Relaxed structures: Pmmn CuTe(001) on Pa-3 CoS2(100)

7 cells of CuTe(001) on 3 of CoS2(100), with [2-10] along [011]; the film is strained by +3.5% and −1.4% in the plane and −1.4% along its normal. The learned potential PET-MAD placed the film on the substrate, for up to three pairs of terminations. DFT then relaxed up to 6 Å on each side of the interface, with the rest of the substrate held and the rest of the film rigid, and the same atoms of each slab alone.

The interface (30 Co, 28 Cu, 60 S and 28 Te atoms), relaxed in r2SCAN+rVV10:
146
Lattice="5.5044 5.5044 0 -11.0087 5.5044 0 0 0 40.32" pbc="T T F"
S -0.604 2.148 7.219
S -7.653 4.901 7.219
S -2.148 4.901 7.219
S 3.356 4.901 7.219
S -6.108 7.653 7.219
S -0.604 7.653 7.219
Co 0 0 7.822
Co -2.752 2.752 7.822
Co 2.752 2.752 7.822
Co -5.504 5.504 7.822
Co 0 5.504 7.822
Co -2.752 8.257 7.822
S -4.901 3.356 8.426
S 0.604 3.356 8.426
S -8.86 6.108 8.426
S -3.356 6.108 8.426
S 2.148 6.108 8.426
S -4.901 8.86 8.426
S -0.604 0.604 9.971
S -2.148 3.356 9.971
S 3.356 3.356 9.971
S -6.108 6.108 9.971
S -0.604 6.108 9.971
S -2.148 8.86 9.971
Co -5.504 2.752 10.575
Co 0 2.752 10.575
Co -8.257 5.504 10.575
Co -2.752 5.504 10.575
Co 2.752 5.504 10.575
Co -5.504 8.257 10.575
S -3.356 2.148 11.178
S 2.149 2.149 11.178
S -4.901 4.901 11.178
S 0.604 4.901 11.178
S -3.356 7.653 11.178
S -4.901 10.405 11.178
S -0.604 2.148 12.723
S -7.653 4.901 12.723
S -2.148 4.901 12.723
S 3.356 4.901 12.723
S -6.108 7.653 12.723
S -0.604 7.653 12.723
Co 0 0 13.327
Co -2.752 2.752 13.327
Co 2.752 2.752 13.327
Co -5.504 5.504 13.327
Co 0 5.504 13.327
Co -2.752 8.257 13.327
S -4.901 3.356 13.93
S 0.604 3.356 13.93
S -8.86 6.108 13.93
S -3.356 6.108 13.93
S 2.148 6.108 13.93
S -4.901 8.86 13.93
S -0.613 0.598 15.481
S -2.141 3.351 15.486
S -6.117 6.105 15.489
S -0.614 6.107 15.488
S -7.641 8.857 15.485
S -2.136 8.859 15.486
Co -0.011 2.73 16.079
Co -8.247 5.486 16.084
Co -2.744 5.484 16.084
Co 2.76 5.484 16.083
Co -5.508 8.24 16.087
Co -0.007 8.24 16.091
S -3.374 2.125 16.666
S -4.888 4.879 16.668
S 0.617 4.881 16.663
S -8.872 7.629 16.659
S -3.366 7.636 16.66
S -4.884 10.384 16.661
S -0.623 2.122 18.328
S -7.637 4.886 18.374
S -2.135 4.879 18.372
S 3.375 4.874 18.352
S -6.117 7.635 18.378
S -0.614 7.635 18.381
Co -2.802 2.73 18.789
Co 2.708 2.73 18.776
Co -10.962 5.486 18.777
Co -5.461 5.489 18.787
Co 0.05 5.481 18.786
Co -2.795 8.243 18.777
S 0.639 3.404 19.438
S -3.412 6.195 19.444
S -4.87 3.434 19.504
S -8.913 6.185 19.474
S 2.133 6.156 19.494
S -4.837 8.937 19.472
Te -7.137 5.625 22.438
Te -0.225 0.938 22.451
Te -2.479 8.009 22.479
Te -6.592 8.782 22.462
Te 0.585 4.153 22.646
Te -3.233 4.769 22.585
Te 1.371 7.216 22.615
Cu -9.204 6.032 23.998
Cu -4.525 8.381 24.006
Cu -5.235 5.257 24.143
Cu -2.122 1.313 24.179
Cu 2.562 3.659 24.206
Cu -0.596 7.622 24.215
Cu -1.35 4.45 24.296
Cu -7.618 4.123 24.593
Cu -2.92 6.453 24.642
Cu -6.866 7.178 24.603
Cu -6.075 10.346 24.578
Cu 0.216 2.438 24.662
Cu -3.714 3.253 24.75
Cu 1.02 5.689 24.778
Te -4.888 6.88 26.242
Te -4.108 9.953 26.183
Te -1.717 2.845 26.343
Te -5.697 3.731 26.304
Te 3.015 5.21 26.31
Te -0.996 6.073 26.346
Te -8.816 7.534 26.259
Te -0.169 0.919 29.463
Te 0.617 4.064 29.463
Te -3.315 4.851 29.463
Te -7.246 5.637 29.463
Te 1.403 7.21 29.463
Te -2.528 7.996 29.463
Te -6.46 8.782 29.463
Cu -2.132 1.325 31.105
Cu 2.586 3.684 31.105
Cu -1.346 4.47 31.105
Cu -5.278 5.257 31.105
Cu -9.21 6.043 31.105
Cu -0.56 7.616 31.105
Cu -4.492 8.402 31.105
Cu 0.218 2.498 31.601
Cu -3.714 3.284 31.601
Cu -7.645 4.07 31.601
Cu 1.004 5.643 31.601
Cu -2.927 6.429 31.601
Cu -6.859 7.216 31.601
Cu -6.073 10.361 31.601
Te -1.748 2.888 33.254
Te -5.679 3.674 33.254
Te 2.97 5.247 33.254
Te -0.961 6.033 33.254
Te -4.893 6.82 33.254
Te -8.825 7.606 33.254
Te -4.107 9.965 33.254

The strained slab of Pmmn CuTe(001) alone (28 Cu and 28 Te atoms), relaxed in r2SCAN+rVV10:
56
Lattice="5.5044 5.5044 0 -11.0087 5.5044 0 0 0 24" pbc="T T F"
Te -0.175 0.911 6.661
Te 0.611 4.056 6.661
Te -3.32 4.843 6.661
Te -7.252 5.629 6.661
Te 1.398 7.202 6.661
Te -2.534 7.988 6.661
Te -6.466 8.774 6.661
Cu -2.141 1.304 8.297
Cu 2.577 3.663 8.297
Cu -1.354 4.449 8.297
Cu -5.286 5.236 8.297
Cu -9.218 6.022 8.297
Cu -0.568 7.595 8.297
Cu -4.5 8.381 8.297
Cu 0.218 2.483 8.802
Cu -3.713 3.27 8.802
Cu -7.645 4.056 8.802
Cu 1.005 5.629 8.802
Cu -2.927 6.415 8.802
Cu -6.859 7.202 8.802
Cu -6.072 10.347 8.802
Te -1.748 2.877 10.429
Te -5.679 3.663 10.429
Te 2.97 5.236 10.429
Te -0.961 6.022 10.429
Te -4.893 6.808 10.429
Te -8.825 7.595 10.429
Te -4.107 9.954 10.429
Te -0.175 0.907 13.525
Te 0.611 4.053 13.525
Te -3.321 4.839 13.525
Te -7.253 5.625 13.525
Te 1.397 7.198 13.525
Te -2.534 7.984 13.525
Te -6.466 8.771 13.525
Cu -2.139 1.313 15.167
Cu 2.579 3.672 15.167
Cu -1.352 4.459 15.167
Cu -5.284 5.245 15.167
Cu -9.216 6.031 15.167
Cu -0.566 7.604 15.167
Cu -4.498 8.39 15.167
Cu 0.212 2.486 15.663
Cu -3.72 3.272 15.663
Cu -7.652 4.058 15.663
Cu 0.998 5.631 15.663
Cu -2.934 6.418 15.663
Cu -6.865 7.204 15.663
Cu -6.079 10.349 15.663
Te -1.754 2.876 17.316
Te -5.685 3.662 17.316
Te 2.964 5.235 17.316
Te -0.967 6.021 17.316
Te -4.899 6.808 17.316
Te -8.831 7.594 17.316
Te -4.113 9.953 17.316
